Relaxed crystal structures

La(TeO2)(SO4) (P-421m), relaxed in r2SCAN+rVV10:
{"group": "P-42_1m", "cell": {"a": 5.607, "c": 8.762}, "sites": [["La", "2a", 0, 0, 0], ["Te", "2c", 0, 0.5, 0.293], ["S", "2c", 0, 0.5, 0.7045], ["O", "4e", 0.1517, 0.6517, 0.6102], ["O", "4e", 0.337, 0.837, 0.8686], ["O", "4e", 0.348, 0.848, 0.1888]]}

La(TeO2)(SO4) (C2/m), relaxed in r2SCAN+rVV10:
{"group": "C2/m", "cell": {"a": 13.405, "b": 7.517, "c": 6.491, "beta": 124.59}, "sites": [["La", "4i", 0.8291, 0, 0.0971], ["Te", "4i", 0.5097, 0, 0.7707], ["S", "4i", 0.8396, 0, 0.6167], ["O", "8j", 0.6243, 0.1767, 0.841], ["O", "8j", 0.841, 0.1571, 0.7545], ["O", "4i", 0.9486, 0, 0.6089], ["O", "4i", 0.737, 0, 0.351]]}

La(TeO2)(SO4) (P-1), relaxed in r2SCAN+rVV10:
{"group": "P-1", "cell": {"a": 6.562, "b": 7.311, "c": 7.415, "alpha": 61.12, "beta": 64.59, "gamma": 60.9}, "sites": [["La", "2i", 0.0898, 0.1476, 0.1636], ["Te", "2i", 0.2094, 0.4908, 0.5407], ["S", "2i", 0.4063, 0.8533, 0.8401], ["O", "2i", 0.0639, 0.4671, 0.8256], ["O", "2i", 0.1317, 0.797, 0.4672], ["O", "2i", 0.1872, 0.0627, 0.8069], ["O", "2i", 0.3489, 0.6771, 0.8511], ["O", "2i", 0.3768, 0.1174, 0.3307], ["O", "2i", 0.5526, 0.1899, 0.9577]]}

La(ClO2)(SO4) (P-1), no spin, relaxed in r2SCAN+rVV10:
{"group": "P-1", "cell": {"a": 6.44, "b": 7.624, "c": 7.524, "alpha": 58, "beta": 61.98, "gamma": 57.11}, "sites": [["La", "2i", 0.0865, 0.1343, 0.1539], ["Cl", "2i", 0.1815, 0.5386, 0.5699], ["S", "2i", 0.4203, 0.8713, 0.8227], ["O", "2i", 0.0438, 0.4909, 0.8198], ["O", "2i", 0.1797, 0.7781, 0.4843], ["O", "2i", 0.1745, 0.0772, 0.8039], ["O", "2i", 0.3791, 0.6965, 0.8296], ["O", "2i", 0.3596, 0.0845, 0.3502], ["O", "2i", 0.535, 0.1877, 0.9693]]}

La(ClO2)(SO4) (C2/m), no spin, relaxed in r2SCAN+rVV10:
{"group": "C2/m", "cell": {"a": 15.166, "b": 7.35, "c": 6.306, "beta": 126.51}, "sites": [["La", "4i", 0.8431, 0, 0.1004], ["Cl", "4i", 0.5756, 0, 0.8108], ["S", "4i", 0.8585, 0, 0.633], ["O", "8j", 0.6417, 0.1663, 0.8112], ["O", "8j", 0.8599, 0.1612, 0.7745], ["O", "4i", 0.9575, 0, 0.6315], ["O", "4i", 0.765, 0, 0.3523]]}

La(TeO2)(SO4) (P21/c), relaxed in r2SCAN+rVV10:
{"group": "P2_1/a", "cell": {"a": 7.481, "b": 10.763, "c": 6.579, "beta": 93.31}, "sites": [["La", "4e", -0.0205, 0.1556, 0.256], ["Te", "4e", 0.0292, 0.5162, 0.7252], ["S", "4e", 1.0114, 0.8479, 0.2476], ["O", "4e", 0.1939, 0.6464, 0.7128], ["O", "4e", 0.8486, 0.6325, 0.7651], ["O", "4e", 0.8819, 0.9295, 0.1299], ["O", "4e", 0.1144, 0.7787, 0.1017], ["O", "4e", 0.0758, 0.2359, 0.6119], ["O", "4e", 0.8711, 0.0669, 0.6209]]}

La(TeO2)(SO4) (P1), relaxed in r2SCAN+rVV10:
{"group": "P1", "cell": {"a": 6.85, "b": 6.923, "c": 7.418, "alpha": 61.78, "beta": 63.49, "gamma": 64.7}, "sites": [["La", "1a", 0.082, 0.168, 0.168], ["La", "1a", 0.8722, 0.876, 0.854], ["Te", "1a", 0.6544, 0.5187, 0.4872], ["Te", "1a", 0.1198, 0.5242, 0.5458], ["S", "1a", 0.348, 0.8249, 0.8897], ["S", "1a", 0.5477, 0.2317, 0.1262], ["O", "1a", 0.1796, 0.0499, 0.8235], ["O", "1a", 0.3194, 0.7762, 0.1166], ["O", "1a", 0.2819, 0.6569, 0.8745], ["O", "1a", 0.5817, 0.8314, 0.7554], ["O", "1a", 0.7576, 1.0386, 0.1828], ["O", "1a", 0.5125, 0.1646, 0.9691], ["O", "1a", 0.3374, 0.1881, 0.3173], ["O", "1a", 0.803, 0.5681, 0.1968], ["O", "1a", 0.8566, 0.2317, 0.5494], ["O", "1a", 0.0091, 0.4714, 0.8389], ["O", "1a", 0.0903, 0.8255, 0.4946], ["O", "1a", 0.4377, 0.3949, 0.5115]]}

La(TeO2)(SO4) (C2/m), relaxed in r2SCAN+rVV10:
{"group": "C2/m", "cell": {"a": 13.74, "b": 5.494, "c": 7.205, "beta": 92.31}, "sites": [["La", "4i", 0.2366, 0, 0.2125], ["Te", "4i", 0.0692, 0, 0.8384], ["S", "4i", 0.3688, 0, 0.5957], ["O", "4i", 0.2588, 0, 0.5994], ["O", "4i", 0.3942, 0, 0.3981], ["O", "8j", 0.0951, 0.2766, 0.312], ["O", "8j", 0.1532, 0.2373, 0.942]]}

La(TeO2)(SO4) (P21/c), relaxed in r2SCAN+rVV10:
{"group": "P2_1/a", "cell": {"a": 12.922, "b": 7.388, "c": 6.847, "beta": 122.05}, "sites": [["La", "4e", 0.8409, 0.0339, 0.1314], ["Te", "4e", 0.5192, 1.0276, 0.8017], ["S", "4e", 0.8581, -0.0151, 0.6117], ["O", "4e", 0.6455, 0.8599, 0.8893], ["O", "4e", 0.638, 0.21, 0.9395], ["O", "4e", 0.9337, 0.1194, 0.5735], ["O", "4e", 0.7576, 0.9306, 0.3808], ["O", "4e", 0.8123, 0.0646, 0.747], ["O", "4e", 0.9423, 0.8328, 0.7396]]}

La(TeO2)(SO4) (P21/c), relaxed in r2SCAN+rVV10:
{"group": "P2_1/c", "cell": {"a": 9.248, "b": 6.977, "c": 8.226, "beta": 100.98}, "sites": [["La", "4e", 0.1917, 0.1631, 0.1216], ["Te", "4e", 0.4825, 0.6921, 0.0782], ["S", "4e", 0.1258, 0.668, 0.2409], ["O", "4e", 0.0268, 0.2111, 0.3463], ["O", "4e", 0.1087, 0.5995, 0.4077], ["O", "4e", 0.1923, 0.522, 0.1494], ["O", "4e", 0.2173, 0.6577, 0.7598], ["O", "4e", 0.3162, 0.2506, 0.4082], ["O", "4e", 0.4708, 0.1148, 0.1976]]}

La(ClO2)(SO4) (P21/c), no spin, relaxed in r2SCAN+rVV10:
{"group": "P2_1/c", "cell": {"a": 8.927, "b": 6.901, "c": 8.394, "beta": 104.82}, "sites": [["La", "4e", 0.2098, 0.1585, 0.128], ["Cl", "4e", 0.4711, 0.7056, 0.0763], ["S", "4e", 0.1061, 0.6629, 0.2405], ["O", "4e", 0.0576, 0.2067, 0.349], ["O", "4e", 0.0957, 0.6027, 0.4085], ["O", "4e", 0.1663, 0.5082, 0.1556], ["O", "4e", 0.2028, 0.6631, 0.7548], ["O", "4e", 0.3582, 0.2695, 0.4276], ["O", "4e", 0.4997, 0.1073, 0.2513]]}
